Relaxed surfaces of K2CsRbPd2P4 (Amm2)

Miller indices refer to the conventional cell with roughly a = 6.0 Å, b = 6.7 Å, c = 13.4 Å. A slab's termination, or an adsorbate's site, needn't be the most stable one. Unless it was free, the lattice is the bulk crystal's, which may come from another functional.

A (011) slab (3 Cs, 6 K, 12 P, 6 Pd and 3 Rb atoms), relaxed in r2SCAN+rVV10 with the first 12 atoms held:
30
Lattice="6.0065 0 0 0 7.5036 0 0 0 33.2094" pbc="T T F"
Rb 3.003 5.586 13.034
Cs 0 3.282 14.183
P 0 6.877 14.919
K 3.003 1.008 15.317
P 3.003 4.131 16.291
Pd 1.498 5.983 16.577
Pd 4.509 5.983 16.577
P 0 0.341 16.861
K 0 3.44 17.845
P 3.003 5.097 18.228
Rb 3.003 1.07 19.027
Cs 0 6.27 20.176
Cs 0 0.666 8.202
P 0 4.09 8.979
K 3.003 5.389 9.174
P 3.003 1.219 10.143
Pd 1.49 3.048 10.598
Pd 4.516 3.048 10.598
P 0 4.89 10.986
K 0 0.482 11.877
P 3.003 2.034 12.162
P 0 2.425 20.982
K 3.003 3.979 21.237
P 3.003 7.11 22.197
Pd 1.505 1.435 22.564
Pd 4.501 1.435 22.564
P 0 3.294 22.985
K 0 6.622 24.046
P 3.003 0.413 24.199
Rb 3.003 3.762 24.737

A (010) slab (4 Cs, 8 K, 16 P, 8 Pd and 4 Rb atoms), relaxed in r2SCAN+rVV10 with the first 16 atoms held:
40
Lattice="6.0065 0 0 0 13.4305 0 0 0 28.5949" pbc="T T F"
Rb 3.003 1.234 12.623
K 0 3.882 12.623
Pd 1.498 6.723 12.623
Pd 4.509 6.723 12.623
K 3.003 9.548 12.623
Cs 0 12.089 12.623
P 3.003 5.194 13.706
P 0 8.263 13.709
P 0 1.547 14.886
P 3.003 11.909 14.889
Pd 1.498 0.008 15.972
Pd 4.509 0.008 15.972
K 3.003 2.833 15.972
Cs 0 5.374 15.972
Rb 3.003 7.949 15.972
K 0 10.597 15.972
K 0 12.054 7.056
P 0 1.624 8.315
P 3.003 11.942 8.323
K 3.003 2.665 8.972
Pd 1.492 0.033 9.447
Pd 4.514 0.033 9.447
Cs 0 5.228 9.473
Rb 3.003 8.693 9.553
P 0 1.589 10.485
P 3.003 11.955 10.48
P 3.003 5.21 11.509
P 0 8.267 11.53
P 0 1.552 17.065
P 3.003 11.925 17.086
P 3.003 5.24 18.115
P 0 8.305 18.11
Rb 3.003 1.978 19.041
Pd 1.492 6.749 19.148
Pd 4.514 6.749 19.148
Cs 0 11.943 19.122
K 3.003 9.38 19.623
P 3.003 5.227 20.272
P 0 8.339 20.28
K 0 5.339 21.538

A (011) slab (6 Cs, 12 K, 24 P, 12 Pd and 6 Rb atoms), relaxed in r2SCAN+rVV10 with the first 28 atoms held:
60
Lattice="7.5036 0 0 0 12.013 0 0 0 34.3583" pbc="T T F"
Rb 5.586 3.003 13.034
Rb 5.586 9.01 13.034
Cs 3.282 0 14.183
Cs 3.282 6.006 14.183
P 6.877 0 14.919
P 6.877 6.006 14.919
K 1.008 3.003 15.317
K 1.008 9.01 15.317
P 4.131 3.003 16.291
P 4.131 9.01 16.291
Pd 5.983 1.498 16.577
Pd 5.983 4.509 16.577
Pd 5.983 7.504 16.577
Pd 5.983 10.515 16.577
P 0.341 0 16.861
P 0.341 6.006 16.861
K 3.44 0 17.845
K 3.44 6.006 17.845
P 5.097 3.003 18.228
P 5.097 9.01 18.228
Rb 1.07 3.003 19.027
Rb 1.07 9.01 19.027
Cs 6.27 0 20.176
Cs 6.27 6.006 20.176
P 2.361 0 20.912
P 2.361 6.006 20.912
K 3.996 3.003 21.309
K 3.996 9.01 21.309
Cs 0.773 0 8.148
P 4.181 0 9.028
K 5.438 3.154 9.065
P 3.815 6.006 9.091
K 5.438 8.859 9.065
P 1.198 2.919 10.246
P 1.198 9.094 10.246
Pd 3.117 1.49 10.627
Pd 3.117 10.523 10.627
Pd 3.025 4.433 10.707
Pd 3.025 7.58 10.707
P 4.945 0 11.037
P 4.8 6.006 11
K 0.421 6.006 11.477
K 0.487 0 11.868
P 2.013 2.898 12.252
P 2.013 9.115 12.252
P 7.124 3.005 22.32
P 7.124 9.008 22.32
Pd 1.473 1.509 22.57
Pd 1.469 4.515 22.599
Pd 1.469 7.498 22.599
Pd 1.473 10.504 22.57
P 3.341 0 22.861
P 3.326 6.006 22.88
K 6.397 6.006 23.761
K 6.758 0 24.145
P 0.563 3.026 24.27
P 0.563 8.987 24.27
Rb 4.008 2.864 24.733
Rb 4.008 9.149 24.733
Cs 1.556 6.006 26.159

A (001) slab (2 Cs, 4 K, 8 P, 4 Pd and 2 Rb atoms), relaxed in r2SCAN+rVV10 with the first 8 atoms held:
20
Lattice="6.0065 0 0 0 6.6964 0 0 0 28.7615" pbc="T T F"
Cs 0 3.348 12.364
P 3.003 1.082 12.545
P 3.003 5.614 12.545
K 0 0 13.856
K 3.003 3.348 14.905
P 0 2.263 16.191
P 0 4.433 16.191
Rb 3.003 0 16.505
K 3.003 0 8.228
P 0 1.085 9.444
P 0 5.611 9.444
Rb 3.003 3.348 9.966
Pd 1.496 0 11.003
Pd 4.511 0 11.003
Pd 1.499 3.348 17.739
Pd 4.507 3.348 17.739
Cs 0 0 18.965
P 3.003 2.265 19.286
P 3.003 4.432 19.286
K 0 3.348 20.507

A (013) slab (3 Cs, 6 K, 12 P, 6 Pd and 3 Rb atoms), relaxed in r2SCAN+rVV10 with the first 13 atoms held:
30
Lattice="6.0065 0 0 0 12.0825 0 0 0 29.0651" pbc="T T F"
K 3.003 6.193 12.443
P 0 4.576 12.909
P 3.003 11.188 12.943
K 0 9.559 13.432
Cs 0 1.089 14.052
P 0 6.38 14.115
Pd 1.498 4.622 14.792
Pd 4.509 4.622 14.792
P 3.003 2.873 15.461
Rb 3.003 8.087 15.633
K 3.003 11.76 16.165
P 0 10.143 16.63
P 3.003 4.672 16.665
Rb 3.003 9.452 8.302
K 3.003 1.008 8.912
P 0 11.075 9.144
P 0 0.797 10.355
Cs 0 7.513 10.533
Pd 1.506 11.132 11.042
Pd 4.501 11.132 11.042
P 3.003 9.371 11.736
Rb 3.003 2.515 12.161
K 0 3.002 17.301
P 0 11.919 17.863
Cs 0 6.73 18.06
Pd 1.526 10.099 18.445
Pd 4.481 10.099 18.445
P 3.003 8.39 19.218
P 3.003 10.196 20.335
K 0 10.95 21.142
